Relaxed structures from a DFT study of interstitial H near the interface of HfO2/SiO2 on Si(110)

They can include metastable forms and reference structures, such as a clean host or a free molecule. Learned potentials proposed many of the starting structures, and made any amorphous part.

A periodic cell (H5Hf34O130Si122, charge +1), relaxed in r2SCAN:
291
Lattice="10.8885 0 0 0 11.549 0 -0.6497 0.8591 35.8661" pbc="T T T"
Si 2.416 5.819 0.185
Si 6.779 3.98 0.307
Si 8.021 6.044 0.281
Si 1.24 7.896 0.291
Si 6.689 7.995 0.27
Si 2.555 9.877 0.296
Si 7.893 10.048 0.35
Si 6.497 0.393 0.517
Si 2.596 2.136 0.469
Si 8.105 2.062 0.511
Si 1.099 3.926 0.549
Si 1.227 0.236 0.56
Si 3.942 5.953 2.083
Si 5.3 7.911 2.193
Si 10.702 7.919 2.217
Si 3.907 9.817 2.244
Si 5.384 4.074 2.253
Si 9.323 5.98 2.275
Si 9.315 9.861 2.269
Si 5.196 0.222 2.403
Si 10.753 0.178 2.443
Si 9.424 2.107 2.419
Si 3.946 2.193 2.369
Si 10.686 4.059 2.451
Si 2.588 5.991 4.104
Si 6.645 0.192 4.25
Si 6.665 4.077 4.224
Si 8.008 6.002 4.219
Si 1.183 7.898 4.159
Si 6.616 7.897 4.168
Si 2.559 9.804 4.196
Si 7.993 9.81 4.218
Si 1.244 0.199 4.294
Si 7.987 2.125 4.268
Si 2.547 2.169 4.259
Si 1.204 4.096 4.307
Si 5.283 4.072 6.129
Si 3.909 5.988 6.09
Si 9.363 5.997 6.143
Si 5.276 7.899 6.1
Si 10.746 7.901 6.124
Si 3.929 9.82 6.128
Si 9.363 9.817 6.145
Si 5.276 0.205 6.151
Si 10.724 0.202 6.158
Si 3.933 2.144 6.154
Si 9.37 2.138 6.185
Si 10.725 4.076 6.224
Si 1.227 0.203 8.03
Si 7.989 5.995 8.047
Si 1.229 7.911 8.049
Si 6.609 7.899 8.031
Si 6.631 0.212 8.071
Si 2.575 2.14 8.076
Si 7.998 2.14 8.108
Si 1.211 4.059 8.144
Si 6.636 4.063 8.059
Si 2.579 5.973 8.067
Si 2.584 9.831 8.07
Si 7.976 9.817 8.065
Si 9.412 6.006 9.914
Si 10.694 11.739 9.868
Si 3.895 2.148 10.026
Si 9.402 2.134 10.017
Si 5.311 4.039 10.008
Si 3.917 5.942 10.034
Si -0.139 7.928 9.961
Si 5.248 7.895 9.956
Si 3.912 9.836 10.037
Si 9.35 9.826 9.979
Si 5.271 11.763 9.991
Si -0.163 4.082 10.074
Si 6.855 4.031 11.814
Si 8.091 6.006 11.812
Si 6.703 7.885 11.784
Si 1.121 11.744 11.752
Si 2.365 2.181 11.852
Si 1.243 7.879 11.872
Si 8.033 9.832 11.947
Si 6.671 11.781 11.872
Si 8.113 2.069 11.989
Si 2.545 5.951 11.99
Si 2.518 9.856 11.974
Si 1.027 4.082 12.132
Si 5.367 4.107 13.537
Si 5.148 0.449 13.622
Si 3.824 2.351 13.605
Si 5.379 8.014 13.679
Si -0.126 11.723 13.707
Si 4.065 6.016 13.808
Si 9.285 6.01 13.819
Si -0.069 7.795 13.788
Si 9.496 9.699 13.845
Si 4.096 9.932 13.752
Si 9.229 1.91 14.122
Si 10.449 4.004 14.164
O 1.246 11.86 14.672
H 5.849 0.721 14.88
H 8.292 6.231 14.909
O 6.363 8.338 14.955
O 3.274 2.79 15.135
O 5.625 3.959 15.209
O 0.853 7.819 15.187
O 3.498 5.486 15.3
O 8.763 9.347 15.29
O 8.239 1.486 15.401
O 3.853 9.711 15.38
O 0.271 4.241 15.666
Si 4.097 4.04 15.849
Si 7.278 9.235 15.93
O 6.842 10.792 16.112
Si 1.255 11.546 16.247
O 0.427 10.164 16.4
Si 7.609 0.591 16.622
Si 0.925 8.632 16.574
Si 3.444 9.921 16.906
O 2.697 11.364 16.943
O 0.501 1.167 17.006
Si -0.111 4.515 17.203
O 2.415 8.691 17.209
O 7.194 8.491 17.348
O 4.043 3.93 17.442
O 9.425 5.405 17.36
O 6.524 1.421 17.523
O 8.785 11.661 17.638
O -0.057 8.021 17.677
O 10.424 3.186 18.049
O 1.087 5.261 18.009
O 4.534 9.932 18.106
Si 0.477 1.937 18.4
O 7.059 5.884 18.642
Si 8.651 5.763 18.71
O 1.938 2.317 19.013
Si 6.51 1.807 19.105
O 8.983 7.338 19.174
Hf 6.853 7.939 19.171
Si 10.482 8.013 19.232
O 7.309 3.169 19.342
Hf 3.645 3.721 19.35
Hf 9.122 11.146 19.49
O -0.108 1.019 19.641
Si 1.264 5.566 19.613
O 4.772 7.908 19.662
Si 4.222 9.485 19.654
O 5.001 2.062 19.752
O 2.852 5.6 19.862
O 7.71 9.63 19.878
O 7.256 0.617 19.97
O 0.595 7.004 19.995
O 10.379 9.456 19.964
O 9.004 4.992 20.094
O 2.724 9.802 20.123
O 0.593 4.386 20.488
O 5.025 4.771 20.508
Hf 7.003 4.553 20.725
O 5.216 10.124 20.756
O 6.695 6.72 21.011
Hf 1.615 1.47 21.068
O 2.995 2.964 21.147
Hf 4.482 6.634 21.398
O 9.036 11.302 21.535
Hf 6.91 10.763 21.591
O 3.181 12.035 21.786
Hf 10.102 4.664 21.925
Hf 4.594 2.108 21.972
O 3.088 7.967 22.018
O 0.726 11.205 21.991
O 6.397 3.058 22.059
O 9.548 7.447 22.081
Hf 2.492 10.001 22.133
Hf 9.995 9.432 22.215
O 8.081 5.027 22.54
O 7.794 9.214 22.588
O 5.665 12.012 22.626
O 9.448 2.867 22.673
O 1.015 2.165 22.829
O 3.394 5.579 22.798
Hf 7.731 7.135 22.795
O 0.945 8.788 22.941
O 0.514 5.556 23.007
O 5.6 7.407 23.102
Hf 10.139 0.876 23.218
Hf 1.783 6.989 23.445
O 3.751 2.894 23.726
Hf 7.589 2.912 23.737
O 3.793 10.026 23.757
O 8.241 0.977 23.91
O 9.787 10.482 23.888
O 5.973 4.702 24.435
Hf 4.007 4.833 24.524
Hf 4.876 8.492 24.612
O 6.296 10.126 24.63
Hf 4.989 11.678 24.567
Hf 1.91 2.292 24.731
O 6.045 1.892 24.785
O 8.328 6.781 24.751
O 3.321 7.134 24.843
O 0.187 1.135 25.008
O 3.143 0.764 25.258
O 2.076 4.274 25.279
O 0.679 6.821 25.367
Hf 8.292 10.54 25.392
O 7.957 3.532 25.639
Hf 7.148 5.466 25.985
O 5.857 7.093 26.007
O 9.786 9.264 26.034
Hf 9.795 7.373 26.108
O 8.852 12.025 26.501
O 4.52 9.246 26.617
O 5.303 11.815 26.643
Hf 6.448 2.366 26.722
O 3.88 5.433 26.657
Hf 1.741 5.686 26.796
O 1.6 2.033 26.875
O 7.388 9.767 27.046
Hf -0.115 12.052 27.032
O 4.389 2.569 27.175
O 8.58 6.149 27.314
Hf 3.264 0.789 27.389
O 6.213 4.304 27.374
O 1.727 10.826 27.373
O 0.137 4.65 27.545
Hf 4.462 7.351 27.468
O 2.448 7.564 27.631
Hf 5.766 10.2 27.909
O -0.117 7.397 27.974
Hf 1.094 9.04 28.231
Hf 4.392 4.189 28.397
O -0.426 1.728 28.486
O 6.781 1.747 28.542
O 2.45 4.559 28.476
O 10.36 10.429 28.472
Hf 1.036 3.031 28.666
Hf 9.758 5.647 28.936
O 4.901 6.068 29.046
O 5.344 8.519 28.983
O 4.307 11.439 29.008
O 2.624 1.815 29.256
O 7.967 11.313 29.559
O 8.248 4.6 29.709
Si 9.405 10.599 29.774
Si 7.279 1.185 29.951
O 0.182 4.31 30.113
O 1.653 8.98 30.101
O 8.998 9.136 30.227
O 4.66 3.286 30.297
Hf 4.096 1.134 30.559
O 8.336 2.173 30.647
O 9.731 6.742 30.595
Hf 5.325 7.215 30.653
O 6.014 0.917 30.917
O 10.293 11.381 30.879
Si 8.155 3.735 31.061
O 7.186 7.438 31.131
Si 8.743 7.864 31.163
Si 2.333 8.39 31.429
O 3.912 8.394 31.432
O 0.377 2.245 31.589
Si 0.031 3.839 31.668
Si 5.161 4.037 31.695
O 4.767 5.582 31.706
O 6.763 3.913 31.857
O 1.69 7.007 31.91
Si -0.312 0.853 32.078
O 9.38 4.064 32.099
O 3.267 11.648 32.064
O 1.117 4.564 32.631
O 9.085 8.352 32.675
O 1.858 9.446 32.727
O 4.405 3.076 32.795
O 9.234 1.086 32.927
O 0.798 11.724 33.051
Si 1.24 6.09 33.172
H 1.057 9.175 33.234
Si 2.257 11.101 33.155
O -0.256 6.482 33.61
Si 9.645 7.683 34.013
Si 4.351 3.061 34.431
O 2.228 6.386 34.438
Si 8.971 1.142 34.513
O -0.308 8.831 34.725
O 2.721 10.941 34.684
O 8.163 2.486 34.926
O 2.804 3.07 34.909
O 5.118 4.415 34.914
O 8.486 7.082 34.937
H 5.14 8.82 34.941
O 8.213 11.312 34.927
O 5.026 1.69 34.989
O -0.466 1.25 35.181
H -0.489 4.611 35.269

A periodic cell (H5Hf34O130Si122, net moment 1 μB), relaxed in r2SCAN:
291
Lattice="10.8885 0 0 0 11.549 0 -0.6497 0.8591 35.8661" pbc="T T T"
Si 2.401 5.849 0.177
Si 6.762 3.966 0.343
Si 8.021 6.005 0.263
Si 1.182 7.907 0.322
Si 6.711 7.979 0.259
Si 2.541 9.864 0.264
Si 7.907 10.04 0.339
Si 6.5 0.379 0.526
Si 2.589 2.135 0.468
Si 8.103 2.054 0.522
Si 1.106 3.938 0.539
Si 1.233 0.229 0.567
Si 3.928 5.965 2.085
Si 5.307 7.911 2.185
Si 3.889 9.803 2.231
Si 5.359 4.073 2.273
Si 9.335 5.981 2.265
Si 10.724 7.916 2.285
Si 9.329 9.854 2.271
Si 5.184 0.209 2.404
Si 9.434 2.103 2.424
Si 3.936 2.185 2.375
Si 10.695 4.057 2.446
Si 10.763 0.174 2.454
Si 2.593 5.99 4.118
Si 6.641 0.189 4.248
Si 6.662 4.076 4.23
Si 8.011 5.999 4.208
Si 1.19 7.895 4.212
Si 6.619 7.896 4.164
Si 2.569 9.798 4.205
Si 7.996 9.811 4.215
Si 1.248 0.19 4.306
Si 7.986 2.123 4.266
Si 2.546 2.163 4.268
Si 1.208 4.093 4.307
Si 5.288 4.069 6.14
Si 3.915 5.984 6.1
Si 9.362 5.994 6.142
Si 5.283 7.896 6.102
Si 3.936 9.818 6.135
Si 9.362 9.816 6.149
Si 5.281 0.204 6.157
Si 10.725 0.198 6.165
Si 3.936 2.142 6.16
Si 9.37 2.135 6.185
Si 10.726 4.073 6.223
Si 10.744 7.899 6.156
Si 1.229 0.2 8.038
Si 6.612 7.896 8.035
Si 6.634 0.211 8.078
Si 2.577 2.137 8.081
Si 8.003 2.138 8.113
Si 1.213 4.057 8.146
Si 6.64 4.059 8.068
Si 2.583 5.971 8.075
Si 7.992 5.991 8.05
Si 1.231 7.91 8.071
Si 2.588 9.829 8.077
Si 7.978 9.816 8.072
Si 9.416 6.005 9.918
Si 10.699 11.737 9.877
Si 3.897 2.146 10.033
Si 9.407 2.132 10.023
Si 5.315 4.036 10.016
Si 3.921 5.94 10.041
Si -0.135 7.927 9.98
Si 5.252 7.894 9.961
Si 3.915 9.835 10.045
Si 9.352 9.824 9.987
Si 5.275 11.762 9.998
Si -0.159 4.081 10.078
Si 6.859 4.029 11.822
Si 8.095 6.005 11.816
Si 6.707 7.885 11.79
Si 1.124 11.742 11.761
Si 2.368 2.179 11.859
Si 1.248 7.878 11.888
Si 6.675 11.78 11.879
Si 8.118 2.067 11.996
Si 2.55 5.951 11.998
Si 8.037 9.831 11.956
Si 2.525 9.855 11.984
Si 1.031 4.081 12.138
Si 5.372 4.106 13.543
Si 5.152 0.45 13.63
Si 3.828 2.351 13.61
Si 5.386 8.014 13.688
Si -0.121 11.721 13.716
Si 4.071 6.015 13.814
Si 9.289 6.009 13.824
Si -0.064 7.794 13.801
Si 4.102 9.932 13.762
Si 9.499 9.698 13.855
Si 9.234 1.908 14.129
Si 10.453 4.003 14.168
O 1.251 11.858 14.681
H 5.85 0.726 14.889
H 8.294 6.228 14.913
O 6.369 8.338 14.964
O 3.278 2.791 15.14
O 5.629 3.958 15.215
O 0.856 7.818 15.201
O 3.503 5.486 15.306
O 8.768 9.343 15.301
O 8.244 1.487 15.409
O 3.862 9.711 15.39
O 0.273 4.242 15.67
Si 4.102 4.039 15.857
Si 7.283 9.234 15.943
O 6.849 10.794 16.116
Si 1.261 11.547 16.256
O 0.434 10.164 16.41
Si 7.617 0.59 16.633
Si 0.931 8.633 16.587
Si 3.452 9.923 16.917
O 2.704 11.365 16.949
O 0.508 1.17 17.012
Si -0.112 4.517 17.207
O 2.424 8.692 17.216
O 4.047 3.929 17.447
O 9.422 5.405 17.36
O 7.197 8.494 17.36
O 6.532 1.421 17.532
O 8.793 11.659 17.645
O -0.048 8.023 17.69
O 10.425 3.185 18.049
O 1.082 5.267 18.009
O 4.543 9.936 18.114
Si 0.483 1.941 18.408
O 7.062 5.891 18.644
Si 8.653 5.767 18.714
O 1.944 2.323 19.016
Si 6.518 1.81 19.115
O 8.99 7.341 19.178
Hf 6.86 7.944 19.19
Si 10.489 8.014 19.247
O 7.317 3.174 19.345
Hf 3.658 3.726 19.362
Hf 9.128 11.146 19.503
O -0.102 1.023 19.646
Si 1.266 5.561 19.616
O 4.78 7.912 19.669
Si 4.234 9.489 19.666
O 5.01 2.067 19.758
O 2.852 5.596 19.858
O 7.721 9.633 19.886
O 7.265 0.621 19.978
O 0.6 7 20.004
O 10.389 9.457 19.974
O 9.01 4.995 20.094
O 2.737 9.812 20.129
O 0.594 4.379 20.486
O 5.034 4.785 20.51
Hf 7.011 4.559 20.732
O 5.234 10.126 20.763
O 6.712 6.726 21.018
Hf 1.622 1.476 21.077
O 3.004 2.97 21.15
Hf 4.497 6.645 21.422
O 9.043 11.305 21.541
Hf 6.921 10.771 21.613
O 3.189 12.042 21.791
Hf 10.11 4.67 21.93
Hf 4.601 2.118 21.99
O 3.097 7.974 22.019
O 0.735 11.212 21.995
O 6.405 3.067 22.063
O 9.559 7.451 22.093
Hf 2.5 10.008 22.143
Hf 10.004 9.44 22.233
O 8.088 5.032 22.54
O 7.807 9.216 22.597
O 5.67 12.02 22.629
O 9.458 2.88 22.683
O 1.026 2.175 22.832
O 3.411 5.584 22.804
Hf 7.745 7.135 22.816
O 0.957 8.793 22.947
O 0.532 5.556 23
O 5.615 7.415 23.107
Hf 10.151 0.888 23.234
Hf 1.793 6.991 23.455
O 3.766 2.901 23.732
Hf 7.595 2.926 23.751
O 3.799 10.032 23.759
O 8.25 0.989 23.907
O 9.801 10.496 23.895
O 5.991 4.699 24.448
Hf 4.023 4.842 24.543
Hf 4.89 8.505 24.625
O 6.304 10.139 24.625
Hf 4.989 11.69 24.579
Hf 1.917 2.306 24.745
O 6.062 1.892 24.787
O 8.344 6.758 24.759
O 3.338 7.14 24.837
O 0.199 1.15 25.014
O 3.144 0.776 25.257
O 2.083 4.291 25.272
O 0.688 6.83 25.358
Hf 8.296 10.56 25.411
O 7.97 3.538 25.651
Hf 7.16 5.465 26.018
O 5.873 7.097 26.002
O 9.749 9.25 26.022
Hf 9.806 7.366 26.123
O 8.883 12.044 26.503
O 3.894 5.431 26.649
O 4.527 9.252 26.608
O 5.295 11.827 26.642
Hf 6.453 2.371 26.732
Hf 1.755 5.703 26.801
O 1.605 2.059 26.88
O 4.402 2.597 27.135
O 7.384 9.823 27.06
Hf -0.091 12.074 27.058
O 8.588 6.16 27.335
Hf 3.277 0.816 27.402
O 6.228 4.302 27.402
O 1.75 10.856 27.384
Hf 4.473 7.347 27.467
O 0.146 4.673 27.558
O 2.462 7.573 27.6
Hf 5.752 10.21 27.927
O -0.102 7.414 27.981
Hf 1.126 9.051 28.262
Hf 4.388 4.174 28.423
O 6.789 1.718 28.537
O -0.4 1.751 28.509
O 2.458 4.602 28.48
O -0.503 10.453 28.482
Hf 1.045 3.073 28.684
O 5.386 8.503 28.945
Hf 9.778 5.683 28.977
O 4.898 6.057 29.032
O 4.31 11.453 29.011
O 2.697 1.918 29.227
O 8.004 11.323 29.593
O 8.263 4.633 29.734
Si 9.456 10.635 29.808
Si 7.293 1.187 29.962
O 0.2 4.35 30.13
O 1.715 8.939 30.08
H 1.903 11.424 30.178
O 4.701 3.301 30.317
O 9.093 9.169 30.28
Hf 4.1 1.143 30.598
O 8.339 2.198 30.639
O 9.761 6.766 30.636
Hf 5.357 7.206 30.642
O 6.025 0.918 30.922
O -0.55 11.451 30.884
Si 8.175 3.752 31.079
O 7.222 7.479 31.09
Si 8.773 7.898 31.2
O 3.991 8.401 31.36
Si 2.398 8.478 31.493
O 0.418 2.296 31.606
Si 0.059 3.886 31.696
Si 5.194 4.049 31.719
O 4.811 5.592 31.721
O 6.794 3.917 31.893
O 1.807 7.029 31.907
Si -0.241 0.886 32.112
O 9.4 4.085 32.113
O 3.336 11.798 32.18
O 1.113 4.64 32.661
O 9.034 8.365 32.729
O 2.011 9.512 32.663
O 4.427 3.096 32.812
O 9.279 1.129 32.932
Si 2.286 11.03 33.143
O 0.856 11.773 33.079
Si 1.293 6.182 33.173
O -0.178 6.617 33.655
Si 9.593 7.691 34.066
Si 4.353 3.055 34.441
Si 8.971 1.162 34.508
O 2.276 6.399 34.468
O 2.737 10.946 34.71
O 8.15 2.501 34.928
O 2.808 3.063 34.92
O 5.112 4.408 34.946
O 8.417 6.909 34.856
H 5.152 8.814 34.938
O 8.193 11.338 34.906
O 5.037 1.689 35.002
O -0.617 8.837 34.99
O -0.492 1.265 35.223
H -0.492 4.625 35.267

A periodic cell (H5Hf34O130Si122, net moment 1 μB), relaxed in r2SCAN:
291
Lattice="10.8885 0 0 0 11.549 0 -0.6497 0.8591 35.8661" pbc="T T T"
Si 2.419 5.875 0.178
Si 6.771 3.973 0.311
Si 8.021 6.017 0.263
Si 1.202 7.929 0.332
Si 6.697 7.98 0.264
Si 2.57 9.875 0.288
Si 7.894 10.03 0.344
Si 2.585 2.15 0.447
Si 1.235 0.239 0.534
Si 6.504 0.387 0.508
Si 8.111 2.056 0.479
Si 1.116 3.964 0.522
Si 3.939 5.973 2.083
Si 5.371 4.077 2.244
Si 5.308 7.917 2.191
Si 3.906 9.82 2.247
Si 9.338 5.992 2.258
Si 10.727 7.928 2.277
Si 9.329 9.864 2.262
Si 5.195 0.229 2.391
Si 10.768 0.183 2.422
Si 9.439 2.114 2.389
Si 3.935 2.197 2.354
Si 10.701 4.07 2.43
Si 2.592 5.99 4.103
Si 6.647 0.197 4.238
Si 7.991 2.126 4.239
Si 2.543 2.166 4.247
Si 6.665 4.078 4.208
Si 8.01 6 4.196
Si 1.196 7.898 4.201
Si 6.625 7.899 4.163
Si 2.564 9.805 4.2
Si 7.995 9.816 4.204
Si 1.247 0.2 4.284
Si 1.208 4.096 4.299
Si 5.272 0.194 6.141
Si 10.716 0.188 6.141
Si 3.927 2.134 6.145
Si 5.281 4.055 6.114
Si 3.91 5.975 6.087
Si 9.356 5.985 6.13
Si 5.274 7.885 6.089
Si 10.736 7.887 6.139
Si 3.929 9.81 6.128
Si 9.357 9.809 6.138
Si 9.365 2.128 6.167
Si 10.718 4.06 6.209
Si 6.629 4.036 8.047
Si 7.976 5.966 8.029
Si 6.604 7.878 8.021
Si 7.964 9.791 8.049
Si 1.219 11.728 8.015
Si 2.56 2.113 8.06
Si 7.989 2.111 8.09
Si 1.199 4.034 8.136
Si 2.568 5.942 8.058
Si 1.22 7.884 8.058
Si 2.572 9.803 8.06
Si 6.623 11.738 8.062
Si 10.678 11.699 9.85
Si 9.392 5.967 9.904
Si 5.234 7.857 9.942
Si 3.876 2.115 10.014
Si 9.386 2.092 10.003
Si 5.293 4.001 9.989
Si 3.904 5.908 10.023
Si -0.158 7.887 9.962
Si 3.898 9.799 10.028
Si 9.333 9.788 9.966
Si 5.251 11.728 9.973
Si -0.183 4.042 10.062
Si 1.102 11.703 11.735
Si 2.347 2.138 11.845
Si 6.83 3.988 11.8
Si 8.068 5.961 11.8
Si 6.68 7.843 11.778
Si 1.224 7.834 11.872
Si 8.009 9.79 11.928
Si 6.65 11.741 11.855
Si 8.092 2.027 11.971
Si 2.53 5.909 11.973
Si 2.497 9.811 11.959
Si 1.01 4.042 12.122
Si 5.349 4.06 13.525
Si 5.132 0.401 13.609
Si 3.805 2.303 13.602
Si 5.356 7.971 13.673
Si 4.071 9.89 13.734
Si -0.147 11.681 13.688
Si 4.045 5.971 13.795
Si 9.264 5.966 13.808
Si -0.092 7.755 13.782
Si 9.472 9.66 13.822
Si 9.213 1.873 14.102
Si 10.435 3.964 14.148
O 1.219 11.819 14.673
H 5.838 0.659 14.869
H 8.275 6.18 14.906
O 6.322 8.305 14.974
O 3.263 2.738 15.147
O 5.614 3.918 15.206
O 0.814 7.793 15.202
O 3.479 5.442 15.297
O 8.736 9.323 15.28
O 8.233 1.443 15.404
O 3.821 9.687 15.373
O 0.254 4.21 15.667
Si 4.086 3.999 15.833
Si 7.257 9.202 15.919
O 6.822 10.756 16.147
Si 1.231 11.521 16.243
O 0.398 10.145 16.431
Si 7.598 0.56 16.618
Si 0.9 8.612 16.577
Si 3.421 9.898 16.894
O 0.488 1.149 17.011
O 2.672 11.339 16.95
Si -0.116 4.496 17.195
O 2.393 8.669 17.215
O 4.038 3.904 17.438
O 9.425 5.395 17.374
O 7.192 8.461 17.351
O 6.523 1.402 17.53
O -0.067 8.003 17.701
O 8.769 11.638 17.655
O 1.08 5.24 18.017
O 10.42 3.175 18.064
O 4.514 9.912 18.1
Si 0.471 1.923 18.398
Si 8.655 5.749 18.723
O 7.061 5.861 18.668
O 1.934 2.304 19.017
Si 6.513 1.794 19.103
O 8.977 7.325 19.198
Hf 6.855 7.928 19.166
Hf 3.641 3.712 19.335
Si 10.478 8.001 19.252
O 7.311 3.155 19.353
Hf 9.124 11.136 19.496
Si 1.26 5.551 19.616
Si 4.211 9.477 19.648
O -0.11 1.01 19.65
O 4.771 7.902 19.673
O 5.003 2.052 19.756
O 2.849 5.592 19.863
O 7.702 9.617 19.892
O 7.257 0.61 19.982
O 0.586 6.984 20.015
O 10.373 9.442 19.991
O 9.01 4.978 20.109
O 2.713 9.785 20.129
O 0.6 4.372 20.506
O 5.022 4.76 20.509
Hf 7.003 4.546 20.727
O 5.199 10.13 20.752
O 6.688 6.708 21.028
Hf 1.612 1.471 21.064
O 2.995 2.957 21.145
Hf 4.48 6.624 21.391
Hf 6.901 10.751 21.587
O 9.029 11.293 21.553
O 3.176 12.029 21.786
Hf 10.104 4.652 21.933
Hf 4.598 2.097 21.952
O 3.091 7.963 22.033
O 0.721 11.206 22.006
O 6.395 3.052 22.072
O 9.536 7.456 22.102
Hf 2.484 9.997 22.13
Hf 9.981 9.437 22.244
O 8.08 5.017 22.544
O 7.775 9.214 22.617
O 5.665 12.006 22.639
O 9.442 2.86 22.688
O 1.013 2.176 22.825
O 3.394 5.574 22.8
Hf 7.725 7.123 22.808
O 0.504 5.561 23.023
O 0.942 8.784 22.951
O 5.596 7.397 23.114
Hf 10.139 0.876 23.228
Hf 1.787 6.985 23.451
O 3.766 2.892 23.722
Hf 7.586 2.911 23.75
O 3.788 10.03 23.759
O 8.244 0.977 23.935
O 9.791 10.495 23.919
O 5.991 4.691 24.455
Hf 4.024 4.83 24.519
Hf 4.871 8.498 24.607
Hf 4.959 11.689 24.573
Hf 1.912 2.312 24.719
O 6.28 10.141 24.684
O 6.056 1.88 24.817
O 8.348 6.721 24.754
O 3.33 7.126 24.854
O 0.202 1.162 25.011
O 3.119 0.791 25.266
O 2.091 4.29 25.272
O 0.705 6.844 25.386
Hf 8.268 10.592 25.425
O 7.969 3.525 25.656
Hf 7.164 5.453 26.008
O 5.893 7.106 26.005
O 9.651 9.224 26.028
Hf 9.795 7.348 26.11
O 8.91 12.075 26.506
O 4.49 9.235 26.604
O 5.224 11.829 26.644
Hf 6.465 2.358 26.747
O 3.916 5.423 26.653
Hf 1.774 5.688 26.792
O 1.596 2.083 26.891
Hf -0.078 12.106 27.042
O 4.414 2.586 27.205
O 7.381 9.982 27.169
O 8.592 6.159 27.331
Hf 3.26 0.839 27.419
O 6.255 4.283 27.418
O 1.743 10.855 27.378
Hf 4.496 7.343 27.461
O 0.155 4.699 27.561
O 2.472 7.553 27.655
Hf 5.672 10.233 27.916
O -0.126 7.461 27.994
Hf 1.16 9.037 28.231
Hf 4.413 4.207 28.424
O 6.853 1.621 28.519
O 2.471 4.589 28.486
O -0.483 10.463 28.472
O -0.383 1.73 28.551
Hf 1.048 3.078 28.697
O 5.373 8.515 28.945
Hf 9.782 5.716 28.975
O 4.941 6.075 29.036
O 4.299 11.48 29.04
O 2.634 1.87 29.292
O 8.236 4.725 29.748
Si 9.478 10.583 29.767
O 8.166 11.436 29.82
Si 7.33 1.257 30.002
O 0.175 4.356 30.124
O 1.626 9.093 30.113
O 4.718 3.333 30.307
O 9.122 9.15 30.275
Hf 4.131 1.198 30.618
Hf 5.343 7.237 30.65
O 8.333 2.316 30.653
O 9.768 6.773 30.654
O 6.054 0.967 30.934
H 0.48 10.683 31.002
O -0.291 11.292 30.952
Si 8.154 3.862 31.103
O 7.215 7.505 31.096
Si 8.772 7.891 31.227
O 3.947 8.447 31.306
Si 2.363 8.524 31.482
O 0.374 2.333 31.624
Si 0.039 3.948 31.703
Si 5.168 4.091 31.729
O 4.751 5.628 31.709
O 6.771 4.014 31.91
O 1.769 7.078 31.873
O 9.389 4.162 32.133
O 3.352 11.772 32.13
Si -0.171 0.948 32.231
O 1.125 4.683 32.632
O 1.966 9.568 32.644
O 9.047 8.41 32.727
O 4.411 3.091 32.781
O 9.273 1.018 32.889
O 0.958 11.843 33.119
Si 1.287 6.228 33.166
Si 2.37 11.041 33.187
O -0.197 6.64 33.615
Si 9.601 7.727 34.078
Si 4.352 3.06 34.431
O 2.278 6.459 34.435
Si 8.951 1.118 34.5
O 2.816 10.932 34.728
O 8.417 6.954 34.843
O 8.151 2.477 34.865
O 2.802 3.074 34.884
O 5.123 4.417 34.894
H 5.146 8.817 34.935
O 8.176 11.302 34.88
O 5.036 1.691 34.969
O -0.573 8.872 34.962
O -0.485 1.235 35.154
H -0.477 4.66 35.242
